Relaxed structures from a DFT study of an O vacancy holding one H in amorphous In-Ga-Zn oxide (In:Ga:Zn = 1:3:2)

They can include metastable forms and reference structures, such as a clean host or a free molecule. Learned potentials proposed many of the starting structures, and made any amorphous part.

A periodic cell (Ga36HIn12O95Zn24, charge -1), relaxed in HSE06:
168
Lattice="12.8171 0 0 0 12.8171 0 0 0 12.8171" pbc="T T T"
Ga 3.232 10.122 0.03
O 12.799 0.462 0.073
O 2.982 11.969 0.248
O 4.928 9.46 0.416
O 12.33 10.812 0.393
O 6.377 12.19 0.396
Ga 0.031 5.137 0.706
Ga 2.897 5.101 0.72
O 11.571 6.437 0.652
O 6.387 7.064 0.777
Ga 9.639 0.633 0.905
Zn 4.531 7.587 0.861
O 12.749 3.263 1.081
O 4.541 0.967 1.181
In 0.256 9.004 1.164
Ga 9.37 9.055 1.207
O 8.091 1.388 1.444
Zn 6.294 10.388 1.372
O 2.334 9.561 1.533
Ga 4.145 2.791 1.596
Zn 7.714 3.391 1.629
O 8.996 7.305 1.72
Ga 12.46 12.176 1.688
Ga 6.369 0.788 1.789
O 1.463 5.45 1.786
O 4.238 4.62 1.873
O 11.03 9.08 2.03
O 8.119 10.115 2.023
Zn 2.821 0.29 2.155
O 10.711 12.673 2.221
O 5.977 2.655 2.385
Ga 7.293 7.045 2.364
O 0.733 0.584 2.642
In 10.94 6.94 2.592
O 3.917 7.112 2.602
Ga 0.322 2.388 2.718
O 2.861 2.17 2.762
O 0.466 7.779 2.817
O 8.873 4.253 2.948
O 5.036 10.58 2.934
O 11.715 5.081 2.979
O 6.531 5.544 3.148
Ga 3.224 10.191 3.103
O 11.28 2.243 3.241
O 0.033 10.987 3.199
Ga 2.24 7.454 3.27
Ga 4.593 5.562 3.514
O 6.081 0.404 3.591
Ga 10.543 3.867 3.598
O 2.736 11.871 3.647
Zn 0.69 5.136 3.698
O 7.242 8.217 3.812
Ga 8.178 9.801 3.888
Ga 10.902 0.575 3.961
In 11.487 9.659 4.082
O 0.826 3.274 4.247
Ga 5.751 2.215 4.268
Ga 7.681 4.69 4.322
O 2.677 8.942 4.287
Ga 5.591 11.623 4.34
O 2.344 5.937 4.38
O 10.563 7.745 4.415
Ga 0.99 12.173 4.439
O 4.508 3.746 4.601
O 9.689 10.525 4.661
In 2.725 2.642 4.805
O 9.431 0.696 5.006
O 7.285 3 4.986
O 7.184 10.928 4.965
O 12.187 0.065 5.154
O 4.906 6.305 5.235
O 10.213 4.042 5.402
Zn 6.522 7.363 5.403
O 1.905 0.883 5.513
O 7.756 5.812 5.729
O 4.829 1.382 5.766
O 0.071 5.755 5.753
Zn 11.686 7.327 5.876
O 12.481 9.129 5.873
Zn 1.683 9.207 5.894
O 4.769 11.23 5.931
In 9.02 2.402 6.112
O 1.441 11.138 6.103
In 8.764 11.887 6.122
Ga 1.864 5.981 6.158
In 3.182 12.366 6.447
In 4.772 4.81 6.591
Zn 0.036 1.105 6.739
O 2.628 4.365 6.811
In 11.739 4.444 6.867
Zn 6.074 10.216 6.931
O 2.177 7.58 6.962
O 6.559 8.386 7.031
Ga 6.022 1.643 7.145
Zn 8.991 5.649 7.109
O 7.823 1.007 7.164
Zn 12.429 10.52 7.281
O 11.411 2.406 7.352
O 10.758 6.459 7.437
O 5.878 3.451 7.62
O 10.412 11.217 7.648
O 7.7 10.99 7.726
O 9.097 3.613 7.836
O 1.446 1.795 8.05
Ga 1.768 3.559 8.34
O 4.613 6.306 8.257
O 12.726 12.461 8.271
Ga 3.273 7.722 8.437
O 0.237 4.561 8.491
O 3.877 9.434 8.547
O 3.104 12.288 8.518
O 5.722 0.691 8.629
In 6.475 7.232 8.667
O 12.332 9.065 8.744
Ga 9.09 10.278 8.67
Zn 7.306 3.897 8.832
O 7.941 5.769 8.819
Ga 11.066 7.755 8.829
Ga 10.319 2.613 8.875
Ga 1.496 0.217 9.129
O 9.338 8.513 9.1
Ga 11.075 12.271 9.106
O 9.967 0.88 9.374
In 7.613 0.518 9.534
Zn 4.273 0.605 9.807
O 2.829 3.757 9.823
O 2.535 6.793 9.844
Ga 3.296 10.649 9.83
Zn 9.507 5.586 10.02
H 9.171 11.042 10.042
Zn 3.952 5.369 10.054
O 7.716 2.57 10.199
O 11.274 6.554 10.212
O 10.434 3.841 10.283
O 1.538 11.271 10.305
Zn 12.472 4.769 10.354
Zn 0.224 9.8 10.412
O 11.562 11.231 10.545
O 6.378 7.76 10.617
O 2.261 1.008 10.706
O 5.631 4.822 10.797
O 4.623 11.604 10.839
Zn 8.345 8.543 10.961
O 0.261 2.896 11.119
O 3.296 9.31 11.219
Ga 2.138 2.803 11.252
Zn 5.471 9.378 11.305
O 5.014 1.491 11.399
Zn 6.111 3.02 11.374
O 8.829 6.66 11.511
Ga 1.784 7.108 11.484
Zn 9.065 3.043 11.604
O 7.317 10.045 11.656
Ga 7.651 11.837 11.699
O 0.799 5.495 11.825
O 0.622 8.495 11.917
Zn 1.406 12.444 11.919
In 6.916 5.959 11.955
Zn 10.72 7.192 11.984
Ga 10.799 10.873 12.133
O 10.019 9.146 12.27
Ga 4.674 12.773 12.379
Ga 12.181 2.136 12.514
O 3.263 6.59 12.533
O 7.583 3.955 12.603
O 9.386 11.969 12.616
O 10.341 1.995 12.659
O 2.999 3.359 12.801

A periodic cell (Ga36In12O96Zn24), relaxed in r2SCAN:
168
Lattice="12.8171 0 0 0 12.8171 0 0 0 12.8171" pbc="T T T"
O 12.776 0.491 0.021
O 2.963 3.268 0.037
Ga 3.139 10.006 0.005
O 2.988 11.855 0.178
O 4.844 9.362 0.309
O 6.427 12.098 0.344
O 12.488 10.864 0.385
Ga 12.793 5.183 0.637
O 11.479 6.43 0.638
Ga 2.837 5.064 0.711
O 6.337 6.97 0.777
Zn 4.495 7.489 0.805
Ga 9.72 0.668 0.959
O 12.67 3.309 1.034
O 4.53 0.887 1.107
Ga 9.28 9.046 1.123
In 0.188 8.998 1.19
Zn 6.258 10.159 1.387
O 8.123 1.317 1.464
O 2.275 9.48 1.549
Ga 4.21 2.761 1.593
Zn 7.76 3.329 1.601
O 1.396 5.525 1.735
O 8.926 7.313 1.705
Ga 12.587 12.25 1.692
Ga 6.382 0.735 1.766
O 4.101 4.573 1.945
O 10.964 9.144 2
O 8.097 10.117 2.069
O 10.835 12.737 2.24
Zn 2.955 0.321 2.305
O 6.022 2.63 2.265
Ga 7.244 6.993 2.373
O 0.899 0.723 2.541
In 10.859 6.966 2.569
O 3.849 7.123 2.557
Ga 0.184 2.433 2.671
O 0.363 7.793 2.875
O 4.985 10.512 2.867
O 8.751 4.237 3.007
O 11.636 5.101 3.009
Ga 3.171 10.155 3.099
O 3.576 1.97 3.197
O 6.393 5.556 3.183
Ga 2.17 7.459 3.224
O 0.077 11.052 3.198
O 11.229 2.295 3.334
O 6.032 0.348 3.56
Ga 10.441 3.93 3.647
Zn 0.629 5.176 3.646
Ga 4.448 5.598 3.573
O 2.729 11.836 3.696
O 7.241 8.165 3.833
Ga 8.209 9.74 3.906
Ga 10.891 0.575 4.002
In 11.489 9.692 4.05
Ga 5.467 2.149 4.136
O 0.959 3.308 4.055
Ga 7.442 4.585 4.332
O 2.318 5.915 4.324
O 2.624 8.914 4.286
Ga 5.57 11.544 4.285
O 10.49 7.794 4.403
Ga 1.005 12.152 4.52
O 4.54 3.87 4.681
O 9.692 10.554 4.673
O 7.096 2.867 4.947
O 7.151 10.856 4.945
O 9.398 0.701 5
In 2.717 2.723 4.989
O 12.174 0.041 5.175
O 4.743 6.461 5.269
Zn 6.431 7.375 5.39
O 10.102 4.143 5.452
O 1.82 0.896 5.552
O 0.046 5.787 5.721
O 4.643 1.387 5.804
Zn 11.648 7.368 5.841
O 7.432 5.62 5.859
Zn 1.683 9.181 5.909
O 12.466 9.164 5.861
O 4.709 11.178 5.87
In 8.911 2.435 6.04
Ga 1.867 5.952 6.116
In 8.706 11.865 6.095
O 1.469 11.122 6.16
In 3.221 12.431 6.457
In 4.917 4.895 6.58
Zn 0.041 1.131 6.74
O 2.598 4.302 6.768
In 11.703 4.523 6.878
O 2.154 7.545 6.945
Zn 5.985 10.179 6.885
O 7.735 1.004 7.049
O 6.615 8.398 7.016
Ga 5.929 1.691 7.083
Zn 8.896 5.596 7.065
O 11.44 2.455 7.313
Zn 12.552 10.537 7.29
O 10.624 6.549 7.384
O 5.839 3.441 7.689
O 7.504 11.091 7.704
O 9.013 3.558 7.836
O 10.145 11.289 7.812
O 1.439 1.769 8.1
O 12.69 12.428 8.235
O 4.646 6.284 8.285
Ga 1.762 3.553 8.351
Ga 3.26 7.637 8.414
O 0.245 4.593 8.476
O 5.692 0.651 8.559
O 3.854 9.349 8.592
O 3.114 12.235 8.55
In 6.501 7.257 8.673
O 12.277 9.115 8.697
Ga 10.341 2.66 8.822
Ga 10.936 7.865 8.769
Ga 8.787 10.431 8.812
Zn 7.262 3.903 8.912
O 7.954 5.764 8.851
Ga 1.484 0.167 9.136
Ga 11.048 12.308 9.095
In 7.697 0.546 9.164
O 9.95 0.938 9.341
O 9.256 8.728 9.267
Zn 4.245 0.586 9.74
O 2.851 3.712 9.832
O 2.496 6.706 9.799
Ga 3.205 10.498 9.865
Zn 3.948 5.34 10.094
Zn 9.526 5.598 10.09
O 11.237 6.629 10.11
O 7.691 2.422 10.184
O 8.175 11.619 10.242
O 10.451 3.846 10.264
Zn 12.503 4.82 10.322
O 1.475 11.266 10.28
Zn 0.151 9.801 10.386
O 11.429 11.203 10.51
O 6.396 7.83 10.615
O 2.305 0.956 10.718
O 5.645 4.71 10.769
O 4.665 11.2 10.905
O 0.278 2.906 11.066
Zn 8.426 8.369 11.095
Ga 2.14 2.753 11.249
O 5.133 1.244 11.318
O 2.765 9.119 11.265
Zn 5.647 9.448 11.321
Zn 6.1 2.882 11.365
Ga 1.824 7.25 11.43
Zn 9.064 2.998 11.54
O 8.822 6.546 11.59
O 0.758 5.574 11.78
Zn 11.232 7.426 11.867
O 0.29 8.391 11.881
Zn 1.403 12.419 11.946
In 6.919 5.857 11.969
Ga 7.848 11.456 12.063
O 7.488 9.69 12.249
Ga 10.92 10.87 12.2
O 10.146 9.147 12.254
Ga 12.168 2.168 12.449
Ga 4.676 12.6 12.354
O 3.264 6.497 12.452
O 10.333 1.991 12.627
O 7.563 3.824 12.567
O 9.502 11.932 12.761

A periodic cell (Ga36HIn12O95Zn24, charge +1), relaxed in r2SCAN:
168
Lattice="12.8171 0 0 0 12.8171 0 0 0 12.8171" pbc="T T T"
O 0.071 0.472 0.038
Ga 3.358 10.289 0.132
O 12.373 10.783 0.346
O 3.298 12.194 0.377
O 4.977 9.461 0.531
Ga 0.02 5.147 0.706
O 11.739 6.635 0.68
Ga 2.921 5.114 0.769
O 6.39 7.083 0.765
O 6.317 12.134 0.785
Ga 9.814 0.645 0.889
Zn 4.517 7.571 0.867
O 12.66 3.266 0.973
In 0.282 8.93 1.12
Ga 4.342 2.767 1.273
Ga 9.405 9.049 1.265
O 8.342 1.378 1.597
Zn 7.804 3.386 1.611
O 2.327 9.743 1.551
O 4.37 4.57 1.745
O 9.048 7.284 1.716
Zn 6.233 10.222 1.72
Ga 12.559 12.136 1.657
O 1.459 5.464 1.783
Ga 6.712 0.703 2.005
O 8.151 10.171 2.027
O 11.069 9.123 2.059
Zn 2.809 0.172 2.182
O 6.083 2.492 2.235
O 10.828 12.657 2.204
Ga 7.335 7.057 2.337
O 0.84 0.614 2.571
Ga 0.203 2.357 2.577
O 3.861 7.041 2.582
In 10.999 6.965 2.644
O 3.567 1.834 2.69
O 8.896 4.287 2.917
O 11.741 5.051 2.897
O 0.486 7.823 2.874
O 6.571 5.544 3.078
O 11.256 2.232 3.236
Ga 3.167 10.195 3.213
O 5.004 10.524 3.176
O 0.1 11.017 3.199
Ga 2.237 7.426 3.375
Ga 4.677 5.571 3.465
Ga 10.546 3.882 3.588
O 6.136 0.378 3.716
Zn 0.714 5.104 3.662
O 7.281 8.29 3.761
O 2.753 11.884 3.798
O 1.052 3.226 3.916
Ga 8.28 9.842 3.919
Ga 10.84 0.549 3.956
Ga 5.66 2.271 4.133
In 11.549 9.685 4.107
Ga 7.703 4.736 4.297
O 10.51 7.795 4.436
O 2.683 8.915 4.38
O 4.505 3.885 4.487
O 2.319 5.914 4.453
Ga 5.626 11.602 4.531
Ga 0.947 12.196 4.475
O 9.764 10.663 4.612
In 2.83 2.532 4.665
O 7.195 3.054 4.895
O 9.36 0.761 4.981
O 7.245 10.899 5.053
O 12.123 0.068 5.154
O 5.061 6.488 5.178
O 10.164 4.044 5.376
Zn 6.735 7.481 5.434
O 1.814 0.909 5.516
O 4.664 1.534 5.667
O 12.746 5.649 5.68
O 7.863 5.897 5.664
Zn 11.615 7.301 5.896
O 12.468 9.072 5.91
Zn 1.682 9.147 6.003
In 8.882 2.469 6.068
O 1.358 11.104 6.103
In 8.691 11.992 6.135
Ga 1.691 5.871 6.191
O 4.851 11.364 6.182
In 3.068 12.329 6.429
In 4.675 5.02 6.519
Zn 12.713 1.096 6.748
O 2.596 4.32 6.797
In 11.601 4.427 6.927
O 7.562 1.065 7.038
O 2.03 7.457 6.977
Ga 5.813 1.872 7.075
O 7.38 8.642 7.1
Zn 8.906 5.664 7.179
Zn 12.538 10.455 7.314
O 11.255 2.36 7.362
O 5.81 3.664 7.533
O 10.698 6.491 7.486
Zn 5.872 10.382 7.491
O 10.111 10.992 7.551
O 8.94 3.631 7.825
Ga 8.677 9.774 8.029
O 1.231 1.768 8.105
O 7.563 11.295 8.083
O 4.616 6.53 8.211
O 12.518 12.357 8.241
Ga 1.72 3.526 8.307
O 0.223 4.599 8.44
O 3.04 9.552 8.447
Ga 3.072 7.746 8.46
O 2.893 12.322 8.496
O 5.494 1.094 8.691
In 6.465 7.469 8.659
Ga 10.113 2.543 8.841
O 7.852 5.868 8.836
O 12.372 9.05 8.768
H 5.547 9.386 8.766
Ga 11.071 7.777 8.884
Zn 7.069 4.034 8.961
Ga 10.816 12.07 8.973
Ga 1.272 0.202 9.171
In 7.473 0.53 9.222
O 9.701 0.728 9.204
O 9.367 8.612 9.247
Zn 3.964 0.763 9.649
O 2.846 3.764 9.752
Ga 3.137 10.757 9.83
O 2.566 6.728 9.888
Zn 4.018 5.366 9.989
Zn 9.452 5.575 9.987
O 7.658 2.558 10.139
O 10.37 3.803 10.209
O 11.242 6.526 10.236
Zn 12.394 4.763 10.292
Zn 0.193 9.842 10.425
O 11.271 11.079 10.44
O 1.404 11.42 10.441
O 2.304 1.14 10.67
O 5.681 4.689 10.704
O 6.382 7.659 10.707
O 4.425 11.954 10.696
O 0.207 2.889 10.971
Zn 8.376 8.494 11.025
O 6.92 0.115 11.207
Ga 2.061 2.945 11.215
O 3.485 9.554 11.261
Zn 5.485 9.234 11.392
Zn 6.221 2.919 11.486
Zn 9.055 3.005 11.534
O 8.843 6.601 11.54
Ga 1.735 7.02 11.489
O 7.305 10.005 11.617
O 0.751 5.428 11.79
O 0.713 8.52 11.868
In 6.899 5.912 11.952
Zn 10.68 7.116 12.036
Zn 1.679 12.627 12.023
Ga 10.821 10.792 12.149
Ga 7.68 11.639 12.218
Ga 5.114 12.807 12.163
O 9.99 9.108 12.31
Ga 12.202 2.111 12.389
O 10.371 1.919 12.502
O 3.246 6.599 12.541
O 5.08 1.796 12.591
O 7.654 3.934 12.598
O 9.441 11.935 12.682
O 2.85 3.384 12.814

A periodic cell (Ga36HIn12O95Zn24, charge +1), relaxed in HSE06:
168
Lattice="12.8171 0 0 0 12.8171 0 0 0 12.8171" pbc="T T T"
O 0.085 0.474 0.052
Ga 3.382 10.299 0.132
O 12.351 10.801 0.356
O 3.299 12.192 0.359
O 4.984 9.451 0.534
Ga 0.033 5.121 0.697
O 11.669 6.517 0.673
Ga 2.928 5.106 0.771
O 6.395 7.062 0.769
O 6.319 12.145 0.769
Ga 9.804 0.645 0.891
Zn 4.526 7.56 0.879
O 12.649 3.251 0.993
In 0.312 8.987 1.13
Ga 4.345 2.76 1.259
Ga 9.415 9.042 1.277
O 2.344 9.765 1.545
O 8.331 1.379 1.582
Zn 7.811 3.39 1.612
O 4.38 4.556 1.733
O 9.053 7.29 1.734
Zn 6.234 10.235 1.715
Ga 12.539 12.148 1.667
O 1.463 5.417 1.783
Ga 6.705 0.71 1.994
O 11.089 9.107 2.046
O 8.157 10.163 2.03
Zn 2.786 0.146 2.158
O 6.084 2.492 2.24
O 10.819 12.686 2.217
Ga 7.343 7.058 2.337
O 0.825 0.607 2.583
O 3.556 1.805 2.638
Ga 0.204 2.354 2.594
O 3.866 7.006 2.587
In 11.028 6.953 2.62
O 0.517 7.806 2.806
O 8.914 4.279 2.921
O 11.757 5.056 2.961
O 6.59 5.54 3.078
Ga 3.18 10.186 3.21
O 5.009 10.54 3.177
O 0.066 11.017 3.206
O 11.27 2.244 3.274
Ga 2.244 7.408 3.362
Ga 4.7 5.545 3.459
Ga 10.555 3.892 3.614
O 6.151 0.381 3.704
Zn 0.741 5.07 3.674
O 7.266 8.298 3.752
O 2.732 11.863 3.774
O 1.095 3.196 3.917
Ga 8.259 9.848 3.917
Ga 10.849 0.566 3.974
Ga 5.705 2.284 4.141
In 11.521 9.679 4.101
Ga 7.731 4.746 4.293
O 10.534 7.783 4.4
O 2.682 8.902 4.357
O 4.496 3.866 4.471
O 2.292 5.934 4.477
Ga 5.626 11.621 4.529
Ga 0.944 12.191 4.47
In 2.869 2.455 4.601
O 9.747 10.639 4.625
O 7.224 3.071 4.897
O 9.383 0.755 5.021
O 7.243 10.919 5.05
O 12.142 0.09 5.158
O 5.077 6.448 5.175
O 10.162 4.034 5.398
Zn 6.736 7.471 5.423
O 1.865 0.874 5.506
O 4.71 1.543 5.642
O 7.907 5.923 5.633
O 12.741 5.64 5.719
Zn 11.599 7.286 5.882
O 12.446 9.068 5.893
Zn 1.652 9.125 5.963
In 8.886 2.469 6.081
O 1.339 11.083 6.095
In 8.688 11.988 6.14
Ga 1.677 5.89 6.213
O 4.839 11.363 6.168
In 3.043 12.268 6.439
In 4.647 5.014 6.52
Zn 12.688 1.101 6.769
O 2.599 4.377 6.847
In 11.593 4.431 6.947
O 7.564 1.078 7.044
O 2.023 7.477 6.992
Ga 5.817 1.882 7.072
O 7.367 8.64 7.11
Zn 8.894 5.667 7.176
Zn 12.516 10.444 7.308
O 11.244 2.377 7.382
O 5.805 3.675 7.516
O 10.689 6.497 7.49
Zn 5.872 10.381 7.482
O 10.098 10.999 7.559
O 8.932 3.632 7.827
Ga 8.662 9.777 8.028
O 1.227 1.777 8.094
O 7.563 11.303 8.063
O 4.616 6.545 8.205
Ga 1.712 3.534 8.311
O 12.507 12.366 8.256
O 0.207 4.586 8.453
Ga 3.079 7.762 8.463
O 3.089 9.565 8.458
O 2.879 12.326 8.49
O 5.497 1.118 8.689
In 6.457 7.467 8.665
O 7.843 5.873 8.827
O 12.356 9.057 8.772
H 5.576 9.386 8.79
Ga 10.095 2.547 8.85
Ga 11.06 7.782 8.883
Zn 7.063 4.037 8.951
Ga 10.806 12.072 8.98
Ga 1.267 0.211 9.163
In 7.468 0.55 9.216
O 9.692 0.73 9.205
O 9.362 8.624 9.24
Zn 3.955 0.763 9.625
O 2.832 3.771 9.756
Ga 3.137 10.766 9.839
O 2.58 6.764 9.905
Zn 4.009 5.371 9.981
Zn 9.447 5.584 9.982
O 7.66 2.562 10.137
O 10.355 3.805 10.21
O 11.23 6.537 10.232
Zn 12.389 4.769 10.3
Zn 0.185 9.845 10.43
O 11.256 11.085 10.45
O 1.404 11.42 10.433
O 2.285 1.148 10.651
O 5.682 4.708 10.709
O 6.386 7.659 10.704
O 4.417 11.976 10.69
O 0.202 2.897 11.001
Zn 8.374 8.497 11.021
O 6.923 0.102 11.186
Ga 2.053 2.948 11.213
O 3.496 9.575 11.268
Zn 5.492 9.236 11.385
Zn 6.229 2.945 11.485
Zn 9.06 3.011 11.543
O 8.829 6.602 11.534
Ga 1.737 7.027 11.504
O 7.308 10.011 11.617
O 0.755 5.438 11.79
In 6.9 5.918 11.949
O 0.705 8.52 11.891
Zn 10.668 7.107 12.037
Zn 1.681 12.632 12.008
Ga 5.127 0.002 12.145
Ga 10.807 10.789 12.153
Ga 7.682 11.643 12.208
O 9.986 9.107 12.32
Ga 12.202 2.103 12.406
O 10.374 1.906 12.505
O 5.096 1.8 12.584
O 7.66 3.946 12.599
O 3.235 6.602 12.563
O 9.434 11.934 12.691
O 2.858 3.385 12.8

A periodic cell (Ga36HIn12O95Zn24, charge +1), relaxed in r2SCAN:
168
Lattice="12.8171 0 0 0 12.8171 0 0 0 12.8171" pbc="T T T"
O 2.798 3.299 0.011
Ga 3.254 10.256 0.147
O 12.535 10.729 0.331
O 2.844 12.03 0.4
O 4.876 9.434 0.541
Ga 12.812 5.097 0.707
O 11.708 6.568 0.689
Ga 9.699 0.514 0.829
Ga 2.906 5.03 0.793
O 6.334 7.092 0.756
Zn 4.449 7.562 0.889
O 12.553 3.234 0.978
O 5.993 12.221 0.95
Ga 4.343 2.658 1.212
In 0.309 8.877 1.21
Ga 9.387 9.103 1.215
Zn 6.306 10.321 1.461
O 8.304 1.301 1.639
Zn 7.77 3.32 1.631
O 2.361 9.507 1.602
O 4.366 4.461 1.72
O 9.021 7.324 1.669
Ga 12.503 12.125 1.655
O 1.431 5.402 1.782
O 11.063 9.119 2.03
Zn 2.697 0.095 2.102
Ga 6.666 0.656 2.077
O 8.163 10.172 2.067
O 10.758 12.608 2.201
O 6.04 2.442 2.258
Ga 7.311 7.056 2.312
O 0.743 0.617 2.549
O 3.785 6.906 2.54
O 3.496 1.739 2.59
Ga 0.093 2.349 2.595
In 10.939 6.949 2.629
O 8.859 4.265 2.933
O 0.447 7.754 2.949
O 11.696 5.047 2.969
O 6.556 5.508 3.028
O 5.038 10.482 3.083
Ga 3.22 10.162 3.188
O 0.065 10.98 3.192
O 11.178 2.194 3.314
Ga 4.67 5.465 3.396
Ga 2.236 7.413 3.39
Ga 10.496 3.865 3.624
Zn 0.669 5.146 3.711
O 6.148 0.378 3.826
O 7.26 8.208 3.77
O 2.7 11.839 3.753
O 0.979 3.241 3.902
Ga 8.224 9.777 3.919
Ga 10.758 0.48 3.979
In 11.488 9.688 4.102
Ga 5.659 2.226 4.187
Ga 7.66 4.745 4.301
O 10.492 7.803 4.425
O 2.712 8.898 4.38
In 2.779 2.472 4.484
O 4.454 3.78 4.459
O 2.239 5.947 4.523
Ga 5.6 11.538 4.466
Ga 0.922 12.163 4.459
O 9.708 10.605 4.67
O 7.178 3.049 4.908
O 7.183 10.812 5.044
O 9.329 0.663 5.099
O 4.929 6.366 5.079
O 12.092 0.017 5.156
O 1.755 0.92 5.434
O 10.124 4.059 5.418
Zn 6.495 7.465 5.391
O 7.74 5.898 5.684
O 4.578 1.497 5.751
O 12.746 5.782 5.783
Zn 11.55 7.371 5.929
Zn 1.628 9.224 5.906
O 12.411 9.159 5.978
In 8.845 2.427 6.082
O 4.744 11.323 6.066
O 1.381 11.156 6.157
In 8.621 11.823 6.197
Ga 1.695 6.047 6.279
In 3.114 12.469 6.386
In 4.618 4.968 6.493
Zn 12.784 1.171 6.661
O 2.556 4.496 6.911
In 11.613 4.475 6.916
O 6.553 8.507 7.023
O 7.492 1.112 7.107
Ga 5.734 1.87 7.143
Zn 8.906 5.657 7.106
O 2.098 7.668 7.061
Zn 5.744 10.225 7.294
Zn 12.507 10.599 7.296
O 11.341 2.4 7.379
O 5.797 3.673 7.518
O 10.642 6.567 7.506
O 8.964 3.634 7.814
O 10.078 11.246 7.782
O 1.37 1.796 8.02
O 7.379 11.266 7.985
O 4.624 6.408 8.225
O 12.596 12.46 8.234
Ga 1.704 3.578 8.329
Ga 3.327 7.808 8.437
O 0.171 4.597 8.49
O 3.025 12.317 8.488
In 6.511 7.321 8.643
O 4.042 9.532 8.567
O 5.457 1.224 8.83
Ga 10.196 2.676 8.845
O 7.918 5.821 8.829
Zn 7.08 4.031 8.914
Ga 10.902 7.861 8.909
O 12.185 9.256 8.991
Ga 8.766 10.487 9.004
Ga 10.91 12.406 8.975
Ga 1.385 0.225 9.098
In 7.469 0.663 9.22
O 9.2 8.663 9.219
O 9.756 0.937 9.34
Zn 3.965 0.82 9.816
O 2.778 3.784 9.823
H 11.569 10.304 9.769
Ga 3.389 10.821 9.821
O 2.587 6.871 9.852
Zn 3.971 5.369 9.969
Zn 9.449 5.606 10.023
O 7.622 2.626 10.161
O 11.21 6.608 10.238
O 10.37 3.872 10.265
Zn 12.333 4.761 10.32
O 1.511 11.305 10.293
O 11.324 11.143 10.362
Zn 0.686 9.572 10.487
O 6.354 7.712 10.643
O 2.211 1.089 10.664
O 5.668 4.761 10.679
O 4.553 11.998 10.791
O 0.121 2.837 10.983
Zn 8.289 8.454 11.076
O 7.199 0.055 11.22
Ga 1.968 2.909 11.243
O 3.422 9.565 11.243
Ga 8.205 11.32 11.29
Zn 6.16 3.021 11.46
Ga 1.789 6.896 11.498
Zn 5.444 9.181 11.486
Zn 9.002 3.004 11.555
O 8.802 6.604 11.573
O 0.741 5.357 11.78
In 6.863 5.909 11.983
O 0.783 8.377 11.96
O 7.271 9.907 12.011
Zn 1.469 12.51 11.954
Ga 5.541 0 12.099
Zn 10.669 7.129 12.055
Ga 11 10.742 12.154
O 10.08 9.102 12.267
Ga 12.073 2.082 12.393
O 5.086 1.789 12.46
O 10.25 1.893 12.527
O 3.3 6.458 12.502
O 7.609 3.944 12.633
O 9.57 11.824 12.558
O 12.679 0.397 12.786
